Relaxed structures from a DFT study of an adatom of Al on free-standing monolayer 2H-WSe2

They can include metastable forms and reference structures, such as a clean host or a free molecule. Learned potentials proposed many of the starting structures, and made any amorphous part.

A slab (AlSe72W36, charge +2, net moment 1 μB), relaxed in r2SCAN+rVV10:
109
Lattice="19.7951 0 0 -9.8975 17.143 0 0 0 19" pbc="T T F"
Se 3.301 1.903 6.84
Se 6.595 1.904 6.823
Se 9.898 1.907 6.817
Se 13.201 1.904 6.823
Se 16.495 1.904 6.841
Se -1.649 4.751 6.835
Se 1.65 4.751 6.835
Se 4.95 4.761 6.826
Se 8.25 4.76 6.816
Se 11.545 4.761 6.816
Se 14.847 4.761 6.826
Se -3.301 7.615 6.82
Se 0.001 7.613 6.827
Se 3.302 7.615 6.82
Se 6.597 7.618 6.817
Se 9.899 7.621 6.815
Se 13.199 7.617 6.817
Se -4.95 10.479 6.82
Se -1.648 10.474 6.819
Se 1.649 10.475 6.819
Se 4.952 10.479 6.82
Se 8.252 10.476 6.825
Se 11.544 10.476 6.825
Se -6.605 13.335 6.839
Se -3.308 13.336 6.825
Se 0.001 13.337 6.819
Se 3.309 13.335 6.825
Se 6.606 13.336 6.839
Se 9.899 13.335 6.837
Se -4.955 16.199 6.838
Se -1.65 16.19 6.821
Se 1.65 16.191 6.822
Se 4.957 16.199 6.837
Se 0.001 1.895 6.877
Se -8.259 16.195 6.875
Se 8.259 16.195 6.875
W 3.309 0.015 8.517
W 6.606 0.003 8.494
W 9.897 0.005 8.486
W 13.192 0.002 8.495
W 16.486 0.015 8.518
W 1.675 2.86 8.517
W 4.957 2.862 8.5
W 8.247 2.856 8.486
W 11.55 2.857 8.486
W 14.838 2.862 8.5
W 18.122 2.86 8.517
W -3.298 5.715 8.494
W 0 5.71 8.5
W 3.3 5.715 8.494
W 6.606 5.715 8.486
W 9.897 5.718 8.482
W 13.191 5.714 8.486
W -4.95 8.574 8.486
W -1.654 8.569 8.487
W 1.656 8.569 8.487
W 4.95 8.574 8.486
W 8.247 8.565 8.486
W 11.55 8.566 8.486
W -3.297 11.427 8.488
W 0 11.432 8.485
W 3.299 11.426 8.488
W 6.601 11.421 8.494
W 9.898 11.427 8.5
W 13.196 11.419 8.494
W -4.95 14.291 8.501
W -1.652 14.283 8.488
W 1.654 14.284 8.488
W 4.951 14.292 8.501
W 8.259 14.264 8.516
W 11.538 14.265 8.517
W 0 0 8.553
Se 3.327 1.919 10.187
Se 6.61 1.908 10.162
Se 9.898 1.909 10.153
Se 13.186 1.907 10.162
Se 16.469 1.919 10.187
Se 0.001 1.95 10.192
Se -1.657 4.777 10.172
Se 1.658 4.777 10.171
Se 4.959 4.773 10.159
Se 8.254 4.762 10.152
Se 11.542 4.763 10.152
Se 14.838 4.773 10.16
Se -3.304 7.623 10.157
Se 0.001 7.625 10.155
Se 3.305 7.623 10.157
Se 6.598 7.618 10.153
Se 9.899 7.617 10.153
Se 13.198 7.617 10.153
Se -4.944 10.473 10.157
Se -1.646 10.475 10.153
Se 1.647 10.476 10.153
Se 4.946 10.473 10.157
Se 8.248 10.462 10.16
Se 11.548 10.462 10.16
Se -6.587 13.315 10.168
Se -3.296 13.329 10.159
Se 0.001 13.334 10.153
Se 3.297 13.329 10.158
Se 6.588 13.316 10.168
Se 9.898 13.305 10.189
Se -8.21 16.167 10.195
Se -4.929 16.193 10.17
Se -1.642 16.188 10.156
Se 1.642 16.189 10.156
Se 4.93 16.193 10.171
Se 8.211 16.166 10.195
Al 0.001 0.007 12.185

A slab (AlSe72W36, charge +1), relaxed in r2SCAN+rVV10:
109
Lattice="19.7951 0 0 -9.8975 17.143 0 0 0 19" pbc="T T F"
Se 0.003 1.894 6.882
Se 3.301 1.903 6.87
Se 6.599 1.905 6.862
Se 9.898 1.905 6.862
Se 13.196 1.903 6.87
Se 16.494 1.894 6.882
Se -1.65 4.753 6.871
Se 1.65 4.76 6.866
Se 4.95 4.762 6.864
Se 8.248 4.761 6.862
Se 11.547 4.762 6.864
Se 14.846 4.759 6.867
Se -3.3 7.618 6.866
Se 0.001 7.618 6.866
Se 3.301 7.62 6.867
Se 6.6 7.619 6.87
Se 9.896 7.619 6.871
Se 13.195 7.62 6.867
Se -4.956 10.48 6.873
Se -1.65 10.478 6.866
Se 1.656 10.481 6.872
Se 4.957 10.479 6.883
Se 8.248 10.474 6.883
Se 11.538 10.479 6.883
Se -6.604 13.34 6.882
Se -3.3 13.335 6.867
Se 0.001 13.336 6.867
Se 3.305 13.34 6.882
Se 6.61 13.339 6.922
Se 9.888 13.338 6.922
Se -8.246 16.191 6.882
Se -4.949 16.192 6.871
Se -1.649 16.192 6.864
Se 1.65 16.192 6.87
Se 4.948 16.19 6.883
Se 8.248 16.175 6.922
W 3.306 0.004 8.544
W 6.601 0.003 8.531
W 9.895 0.003 8.531
W 13.19 0.004 8.544
W 1.656 2.859 8.538
W 4.953 2.858 8.53
W 8.248 2.857 8.528
W 11.545 2.858 8.531
W 14.842 2.859 8.538
W 18.146 2.851 8.544
W 0.001 5.713 8.532
W 3.301 5.713 8.53
W 6.6 5.711 8.531
W 9.897 5.71 8.531
W 13.195 5.713 8.531
W 16.495 5.713 8.533
W -4.95 8.571 8.533
W -1.65 8.571 8.531
W 1.651 8.571 8.533
W 4.949 8.565 8.539
W 8.247 8.563 8.544
W 11.547 8.566 8.539
W -3.3 11.431 8.533
W 0 11.431 8.533
W 3.303 11.431 8.545
W 13.192 11.432 8.545
W -4.943 14.289 8.539
W -1.65 14.288 8.531
W 1.645 14.29 8.539
W 0.024 0 8.559
W 16.473 0 8.559
W 6.609 11.407 8.561
W 9.887 11.406 8.56
W -8.234 14.305 8.56
W 4.936 14.304 8.56
W 8.249 14.284 8.601
Se 0.012 1.919 10.212
Se 3.31 1.914 10.203
Se 6.602 1.907 10.196
Se 9.895 1.907 10.196
Se 13.188 1.913 10.204
Se 16.486 1.92 10.212
Se -1.65 4.764 10.2
Se 1.652 4.767 10.199
Se 4.95 4.761 10.196
Se 8.248 4.758 10.196
Se 11.546 4.761 10.197
Se 14.844 4.766 10.2
Se -3.298 7.619 10.197
Se -0.001 7.619 10.197
Se 3.296 7.614 10.2
Se 6.596 7.605 10.204
Se 9.9 7.606 10.204
Se 13.2 7.614 10.2
Se 8.248 10.444 10.232
Se -4.946 10.475 10.201
Se -1.65 10.476 10.197
Se 1.645 10.474 10.201
Se 4.94 10.459 10.213
Se 11.556 10.459 10.213
Se -6.578 13.335 10.213
Se -3.293 13.334 10.2
Se -0.006 13.334 10.2
Se 3.28 13.335 10.213
Se 6.554 13.306 10.237
Se 9.944 13.306 10.238
Se -8.22 16.206 10.231
Se -4.936 16.195 10.203
Se -1.65 16.193 10.197
Se 1.637 16.195 10.204
Se 4.922 16.205 10.23
Se 8.248 16.242 10.237
Al 8.249 14.282 12.138

A slab (AlSe72W36, charge +1), relaxed in r2SCAN+rVV10:
109
Lattice="19.7951 0 0 -9.8975 17.143 0 0 0 19" pbc="T T F"
Se 0.002 1.904 6.831
Se 3.301 1.908 6.803
Se 6.599 1.905 6.794
Se 9.898 1.905 6.795
Se 13.196 1.907 6.803
Se 16.496 1.905 6.832
Se -1.65 4.754 6.815
Se 1.653 4.761 6.804
Se 4.95 4.762 6.796
Se 8.248 4.762 6.791
Se 11.547 4.762 6.795
Se 14.843 4.762 6.803
Se -3.299 7.613 6.801
Se 0.001 7.613 6.802
Se 3.3 7.619 6.795
Se 6.599 7.619 6.791
Se 9.897 7.619 6.791
Se 13.196 7.619 6.794
Se -4.949 10.476 6.795
Se -1.648 10.474 6.796
Se 1.651 10.476 6.796
Se 4.949 10.476 6.795
Se 8.248 10.476 6.795
Se 11.547 10.476 6.794
Se -6.602 13.335 6.801
Se -3.3 13.335 6.796
Se 0.004 13.335 6.796
Se 3.305 13.337 6.802
Se 6.601 13.332 6.804
Se 9.897 13.33 6.803
Se -8.253 16.194 6.815
Se -4.953 16.194 6.802
Se -1.649 16.192 6.795
Se 1.655 16.194 6.803
Se 4.957 16.194 6.816
Se 8.249 16.19 6.831
W 3.299 0.005 8.474
W 6.6 0.003 8.462
W 9.897 0.002 8.463
W 13.199 0.005 8.475
W -1.648 2.867 8.493
W 1.67 2.868 8.474
W 4.955 2.859 8.465
W 8.249 2.86 8.459
W 11.543 2.859 8.465
W 14.827 2.869 8.474
W 0.004 5.711 8.474
W 3.304 5.718 8.465
W 6.601 5.716 8.458
W 9.896 5.715 8.458
W 13.192 5.718 8.464
W 16.492 5.711 8.474
W -1.649 8.57 8.464
W 1.652 8.571 8.462
W 4.951 8.57 8.46
W 8.248 8.569 8.458
W 11.545 8.57 8.459
W 14.844 8.571 8.462
W -3.299 11.428 8.46
W 0.001 11.428 8.461
W 3.301 11.427 8.463
W 6.598 11.423 8.465
W 9.898 11.422 8.465
W 13.196 11.426 8.462
W -4.949 14.286 8.464
W -1.649 14.287 8.461
W 1.652 14.287 8.465
W 4.954 14.284 8.475
W 8.249 14.264 8.475
W 11.545 14.283 8.474
W -9.888 17.137 8.493
W 6.593 17.138 8.493
Se 0.019 1.913 10.15
Se 3.319 1.91 10.139
Se 6.605 1.906 10.128
Se 9.892 1.907 10.128
Se 13.179 1.911 10.139
Se 16.481 1.916 10.148
Se -1.65 4.779 10.149
Se 1.664 4.775 10.139
Se 4.957 4.766 10.128
Se 8.248 4.764 10.125
Se 11.54 4.766 10.128
Se 14.832 4.776 10.139
Se -3.302 7.624 10.131
Se 0.003 7.624 10.131
Se 3.304 7.623 10.128
Se 6.6 7.618 10.125
Se 9.896 7.618 10.125
Se 13.192 7.624 10.128
Se -4.948 10.476 10.126
Se -1.649 10.477 10.127
Se 1.65 10.476 10.127
Se 4.947 10.471 10.128
Se 8.248 10.467 10.129
Se 11.549 10.47 10.128
Se -6.593 13.327 10.131
Se -3.297 13.333 10.127
Se 0 13.333 10.127
Se 3.297 13.329 10.132
Se 6.595 13.315 10.139
Se 9.904 13.314 10.138
Se -8.231 16.181 10.149
Se -4.942 16.19 10.131
Se -1.649 16.191 10.127
Se 1.644 16.191 10.132
Se 4.936 16.182 10.15
Se 8.25 16.171 10.15
Al 18.134 0.953 12.209

A slab (AlSe72W36, net moment 1 μB), relaxed in r2SCAN+rVV10:
109
Lattice="19.7951 0 0 -9.8975 17.143 0 0 0 19" pbc="T T F"
Se 0 1.898 6.92
Se 3.305 1.897 6.865
Se 6.595 1.904 6.874
Se 9.898 1.903 6.868
Se 13.202 1.905 6.874
Se 16.492 1.897 6.864
Se -1.656 4.754 6.871
Se 1.657 4.754 6.871
Se 4.95 4.757 6.867
Se 8.249 4.76 6.861
Se 11.547 4.76 6.861
Se 14.846 4.757 6.867
Se -3.3 7.618 6.862
Se 0.001 7.609 6.872
Se 3.301 7.618 6.862
Se 6.599 7.616 6.86
Se 9.898 7.617 6.86
Se 13.197 7.616 6.86
Se -4.949 10.478 6.864
Se -1.649 10.478 6.863
Se 1.65 10.478 6.863
Se 4.95 10.478 6.864
Se 8.247 10.475 6.862
Se 11.55 10.475 6.862
Se -6.603 13.336 6.874
Se -3.304 13.338 6.871
Se 0.001 13.335 6.867
Se 3.306 13.338 6.87
Se 6.605 13.335 6.874
Se 9.898 13.339 6.887
Se -8.259 16.204 6.907
Se -4.959 16.197 6.884
Se -1.653 16.192 6.869
Se 1.654 16.192 6.869
Se 4.96 16.198 6.884
Se 8.259 16.204 6.907
W 6.601 0.001 8.54
W 13.195 0.001 8.539
W 1.701 2.857 8.545
W 4.943 2.856 8.542
W 8.25 2.861 8.531
W 11.547 2.861 8.531
W 14.854 2.855 8.541
W 18.095 2.857 8.545
W 0.001 5.699 8.536
W 3.305 5.716 8.531
W 6.603 5.713 8.528
W 9.898 5.713 8.526
W 13.193 5.713 8.528
W 16.49 5.716 8.531
W -1.651 8.574 8.528
W 1.653 8.574 8.528
W 4.952 8.57 8.526
W 8.247 8.57 8.526
W 11.55 8.57 8.526
W 14.844 8.57 8.527
W -3.298 11.429 8.531
W 0.001 11.428 8.529
W 3.3 11.429 8.53
W 6.6 11.423 8.532
W 9.898 11.411 8.534
W 13.196 11.423 8.533
W -8.241 14.282 8.549
W -4.953 14.284 8.542
W -1.651 14.287 8.534
W 1.652 14.287 8.534
W 4.954 14.284 8.542
W 8.243 14.281 8.548
W 0.001 17.141 8.533
W 3.299 0.022 8.56
W 16.497 0.023 8.56
W 9.898 17.136 8.594
Se 3.316 1.913 10.241
Se 6.603 1.909 10.201
Se 9.898 1.906 10.196
Se 13.193 1.909 10.201
Se 16.48 1.912 10.241
Se 0 1.958 10.235
Se -1.663 4.773 10.202
Se 1.664 4.773 10.202
Se 4.956 4.77 10.2
Se 8.251 4.764 10.195
Se 11.545 4.764 10.195
Se 14.84 4.77 10.2
Se -3.302 7.623 10.194
Se 0.001 7.617 10.189
Se 3.303 7.623 10.194
Se 6.601 7.617 10.193
Se 9.898 7.616 10.191
Se 13.196 7.617 10.193
Se -4.947 10.472 10.195
Se -1.648 10.476 10.195
Se 1.65 10.476 10.195
Se 4.948 10.472 10.195
Se 8.245 10.465 10.197
Se 11.551 10.465 10.198
Se -6.59 13.317 10.211
Se -3.297 13.33 10.201
Se 0.001 13.331 10.197
Se 3.298 13.33 10.2
Se 6.591 13.317 10.211
Se 9.898 13.311 10.205
Se -8.213 16.173 10.245
Se -4.936 16.192 10.211
Se -1.646 16.19 10.201
Se 1.648 16.189 10.201
Se 4.938 16.192 10.211
Se 8.213 16.173 10.246
Al -0.007 0.198 12.14

A slab (AlSe72W36, net moment 1 μB), relaxed in r2SCAN+rVV10:
109
Lattice="19.7951 0 0 -9.8975 17.143 0 0 0 19" pbc="T T F"
Se 9.898 13.326 6.845
Se 0.001 1.887 6.893
Se 3.293 1.903 6.874
Se 6.599 1.905 6.858
Se 9.898 1.904 6.851
Se 13.197 1.905 6.858
Se 16.503 1.902 6.874
Se -1.648 4.751 6.873
Se 1.65 4.751 6.873
Se 4.948 4.76 6.861
Se 8.249 4.763 6.854
Se 11.547 4.763 6.854
Se 14.848 4.76 6.86
Se -3.297 7.614 6.862
Se 0.001 7.608 6.863
Se 3.298 7.614 6.862
Se 6.6 7.618 6.858
Se 9.898 7.619 6.855
Se 13.196 7.618 6.858
Se -4.951 10.476 6.859
Se -1.649 10.472 6.859
Se 1.65 10.472 6.859
Se 4.952 10.476 6.859
Se 8.252 10.479 6.865
Se 11.544 10.479 6.865
Se -6.612 13.338 6.877
Se -3.306 13.333 6.864
Se 0.001 13.33 6.856
Se 3.307 13.333 6.864
Se 6.614 13.338 6.877
Se -8.258 16.191 6.906
Se -4.947 16.195 6.86
Se -1.649 16.189 6.855
Se 1.65 16.189 6.855
Se 4.949 16.195 6.86
Se 8.26 16.191 6.906
W 3.326 0.006 8.536
W 6.604 0 8.524
W 9.898 0.002 8.518
W 13.193 0 8.524
W 16.471 0.005 8.536
W -1.648 2.852 8.548
W 1.65 2.852 8.548
W 4.955 2.859 8.53
W 8.253 2.858 8.519
W 11.543 2.857 8.519
W 14.841 2.86 8.53
W 0.001 5.71 8.537
W 3.303 5.711 8.53
W 6.601 5.712 8.522
W 9.898 5.714 8.52
W 13.196 5.712 8.522
W 16.493 5.711 8.53
W -4.949 8.571 8.524
W -1.646 8.568 8.526
W 1.648 8.567 8.526
W 4.951 8.571 8.524
W 8.251 8.568 8.524
W 11.545 8.568 8.524
W -3.3 11.423 8.524
W 0.001 11.427 8.523
W 3.301 11.423 8.525
W 6.599 11.422 8.529
W 9.898 11.439 8.536
W 13.197 11.422 8.529
W -4.949 14.299 8.531
W -1.647 14.284 8.522
W 1.649 14.284 8.522
W 4.95 14.298 8.531
W 8.293 14.254 8.546
W 11.502 14.254 8.546
W 0 0.01 8.584
Se 0.001 1.933 10.245
Se 3.316 1.909 10.208
Se 6.61 1.905 10.189
Se 9.898 1.905 10.186
Se 13.186 1.905 10.189
Se 16.48 1.909 10.207
Se -1.656 4.771 10.206
Se 1.657 4.771 10.206
Se 4.956 4.764 10.194
Se 8.252 4.761 10.187
Se 11.544 4.761 10.186
Se 14.84 4.764 10.194
Se -3.3 7.619 10.191
Se 0.001 7.619 10.196
Se 3.301 7.619 10.191
Se 6.601 7.616 10.188
Se 9.898 7.615 10.189
Se 13.196 7.616 10.187
Se -4.947 10.472 10.192
Se -1.647 10.475 10.19
Se 1.649 10.475 10.19
Se 4.948 10.472 10.192
Se 8.247 10.468 10.195
Se 11.549 10.468 10.195
Se -6.599 13.323 10.193
Se -3.297 13.331 10.187
Se 0.001 13.332 10.188
Se 3.299 13.331 10.187
Se 6.6 13.323 10.194
Se 9.898 13.312 10.25
Se -8.208 16.167 10.23
Se -4.926 16.194 10.202
Se -1.643 16.19 10.187
Se 1.644 16.19 10.187
Se 4.927 16.194 10.202
Se 8.21 16.167 10.23
Al 9.9 16.878 12.155

A slab (AlSe72W36, charge +1), relaxed in HSE06:
109
Lattice="19.7233 0 0 -9.8616 17.0809 0 0 0 19" pbc="T T F"
Se 3.288 1.896 6.848
Se 6.575 1.897 6.839
Se 9.862 1.897 6.839
Se 13.149 1.896 6.848
Se -1.643 4.736 6.85
Se 1.644 4.742 6.844
Se 4.932 4.744 6.841
Se 8.219 4.743 6.839
Se 11.505 4.744 6.841
Se 14.793 4.742 6.844
Se -3.288 7.59 6.844
Se 0.001 7.59 6.844
Se 3.289 7.591 6.844
Se 6.576 7.591 6.847
Se 9.861 7.591 6.848
Se 13.148 7.591 6.844
Se -4.937 10.441 6.85
Se -1.643 10.439 6.844
Se 1.65 10.441 6.849
Se -3.288 13.286 6.844
Se 0.002 13.286 6.844
Se -4.931 16.132 6.848
Se -1.643 16.132 6.841
Se 1.645 16.132 6.848
Se 0.002 1.888 6.86
Se 16.435 1.888 6.86
Se 4.94 10.44 6.86
Se 8.219 10.436 6.861
Se 11.497 10.44 6.86
Se -6.581 13.291 6.86
Se 3.294 13.291 6.86
Se 6.586 13.291 6.9
Se 9.851 13.291 6.9
Se -8.217 16.132 6.862
Se 4.93 16.132 6.862
Se 8.218 16.118 6.9
W 0.022 0.001 8.535
W 3.295 0.004 8.518
W 6.577 0.002 8.505
W 9.86 0.002 8.505
W 13.142 0.003 8.518
W 16.415 0.001 8.535
W 1.649 2.849 8.513
W 4.935 2.847 8.505
W 8.219 2.846 8.502
W 11.502 2.847 8.505
W 14.788 2.849 8.513
W 18.08 2.842 8.519
W -3.288 5.692 8.507
W 0.002 5.692 8.507
W 3.289 5.692 8.505
W 6.576 5.689 8.505
W 9.861 5.689 8.505
W 13.148 5.692 8.505
W -4.932 8.539 8.507
W -1.643 8.54 8.505
W 1.645 8.539 8.507
W 4.931 8.534 8.512
W 8.218 8.531 8.518
W 11.506 8.534 8.513
W -3.287 11.388 8.507
W 0 11.388 8.507
W 3.291 11.389 8.519
W 6.584 11.367 8.535
W 9.853 11.367 8.535
W 13.145 11.389 8.519
W -4.925 14.236 8.513
W -1.643 14.235 8.505
W 1.639 14.236 8.512
W -8.205 14.251 8.535
W 4.919 14.251 8.535
W 8.219 14.233 8.575
Se 0.011 1.914 10.183
Se 3.298 1.907 10.174
Se 6.578 1.899 10.167
Se 9.859 1.899 10.167
Se 13.139 1.906 10.174
Se 16.426 1.915 10.183
Se -1.643 4.749 10.172
Se 1.647 4.75 10.171
Se 4.933 4.743 10.167
Se 8.218 4.74 10.167
Se 11.504 4.743 10.168
Se 14.79 4.75 10.171
Se -3.286 7.591 10.168
Se 0 7.591 10.168
Se 3.284 7.586 10.17
Se 6.572 7.577 10.174
Se 9.865 7.577 10.174
Se 13.153 7.585 10.171
Se -4.926 10.435 10.172
Se -1.643 10.437 10.168
Se 1.64 10.435 10.171
Se 4.922 10.42 10.183
Se 8.218 10.406 10.2
Se 11.515 10.42 10.183
Se -6.554 13.285 10.183
Se -3.28 13.284 10.171
Se -0.006 13.284 10.171
Se 3.267 13.285 10.183
Se 6.53 13.258 10.206
Se 9.906 13.259 10.207
Se -8.19 16.147 10.2
Se -4.917 16.135 10.174
Se -1.643 16.133 10.167
Se 1.631 16.135 10.174
Se 4.904 16.147 10.2
Se 8.218 16.183 10.207
Al 8.217 14.233 12.161

A slab (AlSe72W36, charge -1), relaxed in r2SCAN+rVV10:
109
Lattice="19.7951 0 0 -9.8975 17.143 0 0 0 19" pbc="T T F"
Se 9.897 13.285 6.83
Se 0.001 1.862 7.038
Se 3.292 1.898 7
Se 6.601 1.909 6.993
Se 9.898 1.907 6.987
Se 13.196 1.909 6.993
Se 16.504 1.897 7
Se -1.648 4.742 7.012
Se 1.649 4.742 7.012
Se 4.948 4.757 6.997
Se 8.249 4.768 6.989
Se 11.547 4.768 6.989
Se 14.849 4.757 6.997
Se -3.299 7.614 6.996
Se 0.001 7.604 6.998
Se 3.3 7.614 6.996
Se 6.601 7.624 6.994
Se 9.898 7.623 6.985
Se 13.196 7.624 6.994
Se -4.955 10.483 6.988
Se -1.651 10.471 6.995
Se 1.652 10.471 6.995
Se 4.956 10.483 6.988
Se 8.259 10.49 7.006
Se 11.537 10.49 7.005
Se -3.301 13.33 6.987
Se 0.001 13.329 6.989
Se 3.303 13.33 6.987
Se -6.637 13.367 7.041
Se 6.638 13.366 7.04
Se -4.935 16.2 6.991
Se -1.645 16.188 6.99
Se 1.647 16.188 6.99
Se 4.937 16.199 6.991
Se -8.25 16.165 7.058
Se 8.252 16.166 7.058
W 3.359 0.02 8.672
W 6.609 0.003 8.657
W 9.898 0.002 8.652
W 13.188 0.003 8.658
W 16.439 0.018 8.672
W 1.66 2.839 8.684
W 18.137 2.839 8.684
W 4.947 2.854 8.665
W 8.254 2.864 8.653
W 11.542 2.864 8.653
W 14.85 2.854 8.665
W 0.001 5.705 8.671
W 3.304 5.711 8.664
W 6.6 5.715 8.656
W 9.898 5.72 8.653
W 13.197 5.715 8.656
W 16.492 5.711 8.664
W -4.948 8.579 8.657
W -1.647 8.564 8.659
W 1.648 8.564 8.659
W 4.949 8.579 8.657
W 8.259 8.566 8.657
W 11.537 8.567 8.657
W -3.305 11.426 8.656
W 0.001 11.427 8.656
W 3.306 11.426 8.656
W 6.598 11.421 8.659
W 13.198 11.421 8.659
W 9.898 11.518 8.67
W 8.454 14.186 8.675
W 11.34 14.185 8.675
W -4.91 14.319 8.663
W -1.65 14.277 8.655
W 1.651 14.277 8.655
W 4.912 14.318 8.664
W 9.899 17.132 8.723
Se 6.613 1.909 10.323
Se 9.898 1.907 10.318
Se 13.184 1.909 10.323
Se -1.657 4.764 10.335
Se 1.658 4.764 10.335
Se 4.956 4.763 10.325
Se 8.252 4.767 10.319
Se 11.545 4.767 10.319
Se 14.84 4.763 10.326
Se -3.302 7.621 10.323
Se 0.001 7.616 10.328
Se 3.303 7.621 10.323
Se 6.601 7.623 10.318
Se 9.898 7.62 10.326
Se 13.195 7.623 10.318
Se -4.953 10.481 10.326
Se -1.65 10.474 10.319
Se 1.651 10.474 10.319
Se 4.954 10.48 10.326
Se 8.253 10.481 10.319
Se 11.544 10.481 10.319
Se -3.294 13.327 10.33
Se 0.001 13.33 10.32
Se 3.295 13.327 10.33
Se 6.628 13.35 10.289
Se -6.627 13.351 10.289
Se -4.911 16.198 10.339
Se -1.639 16.188 10.319
Se 1.641 16.188 10.319
Se 4.913 16.198 10.339
Se 0.001 1.923 10.376
Se 3.317 1.905 10.355
Se 16.479 1.905 10.354
Se -8.187 16.136 10.356
Se 8.189 16.137 10.357
Se 9.897 13.281 10.531
Al 9.899 16.921 12.17

A slab (AlSe72W36, charge -1), relaxed in HSE06:
109
Lattice="19.7233 0 0 -9.8616 17.0809 0 0 0 19" pbc="T T F"
Se 9.861 13.226 6.818
Se 0 1.851 7.031
Se 3.281 1.89 6.992
Se 6.576 1.904 6.985
Se 9.862 1.902 6.978
Se 13.148 1.904 6.985
Se 16.443 1.89 6.992
Se -1.642 4.723 7.004
Se 1.643 4.723 7.004
Se 4.929 4.74 6.988
Se 14.795 4.74 6.988
Se 8.219 4.752 6.98
Se 11.505 4.752 6.98
Se -3.287 7.587 6.987
Se 0 7.577 6.989
Se 3.287 7.587 6.987
Se 6.576 7.597 6.985
Se 9.862 7.596 6.975
Se 13.148 7.598 6.985
Se -4.937 10.446 6.978
Se -1.646 10.434 6.986
Se 1.646 10.434 6.986
Se 4.937 10.446 6.978
Se 8.227 10.451 6.997
Se 11.497 10.451 6.997
Se -6.618 13.324 7.038
Se -3.29 13.284 6.977
Se 0 13.281 6.98
Se 3.29 13.284 6.977
Se 6.617 13.323 7.037
Se -4.914 16.143 6.983
Se -1.639 16.129 6.981
Se 1.64 16.129 6.981
Se 4.915 16.143 6.983
Se 8.219 16.105 7.05
Se -8.218 16.104 7.051
W 6.588 0.005 8.645
W 9.862 0.003 8.639
W 13.136 0.005 8.645
W 8.224 2.855 8.641
W 11.5 2.855 8.641
W 6.575 5.695 8.643
W 9.862 5.701 8.641
W 13.149 5.695 8.643
W -4.929 8.549 8.644
W -1.642 8.534 8.646
W 1.642 8.534 8.646
W 4.93 8.549 8.644
W 8.228 8.535 8.645
W 11.495 8.536 8.645
W -3.294 11.387 8.644
W 0 11.386 8.642
W 3.294 11.387 8.644
W 6.572 11.378 8.647
W 13.151 11.379 8.647
W -1.643 14.225 8.642
W 1.643 14.225 8.642
W 3.352 0.021 8.662
W 16.373 0.02 8.662
W 1.653 2.828 8.673
W 4.928 2.845 8.653
W 14.795 2.845 8.653
W 18.071 2.828 8.673
W 0 5.684 8.659
W 3.291 5.691 8.651
W 16.432 5.691 8.651
W 9.862 11.464 8.658
W 8.436 14.132 8.662
W 11.285 14.132 8.663
W -4.888 14.271 8.652
W 4.889 14.27 8.652
W 9.862 17.067 8.712
Se 3.307 1.899 10.339
Se 6.589 1.904 10.306
Se 9.862 1.901 10.301
Se 13.135 1.904 10.306
Se 16.417 1.899 10.338
Se -1.651 4.746 10.318
Se 1.651 4.746 10.318
Se 4.938 4.747 10.309
Se 14.786 4.747 10.309
Se 8.221 4.751 10.302
Se 11.502 4.751 10.302
Se -3.29 7.595 10.307
Se 0 7.59 10.311
Se 3.29 7.594 10.307
Se 6.576 7.596 10.302
Se 9.862 7.592 10.311
Se 13.147 7.596 10.302
Se -4.934 10.444 10.311
Se -1.645 10.437 10.301
Se 1.645 10.437 10.301
Se 4.934 10.443 10.311
Se 8.219 10.441 10.303
Se 11.504 10.442 10.303
Se -6.607 13.306 10.267
Se -3.281 13.28 10.315
Se 0 13.282 10.304
Se 3.281 13.28 10.314
Se 6.607 13.305 10.268
Se -8.155 16.075 10.339
Se -4.889 16.141 10.324
Se -1.632 16.129 10.302
Se 1.633 16.129 10.302
Se 4.89 16.141 10.324
Se 8.156 16.075 10.34
Se 0 1.912 10.358
Se 9.861 13.223 10.52
Al 9.863 16.846 12.182
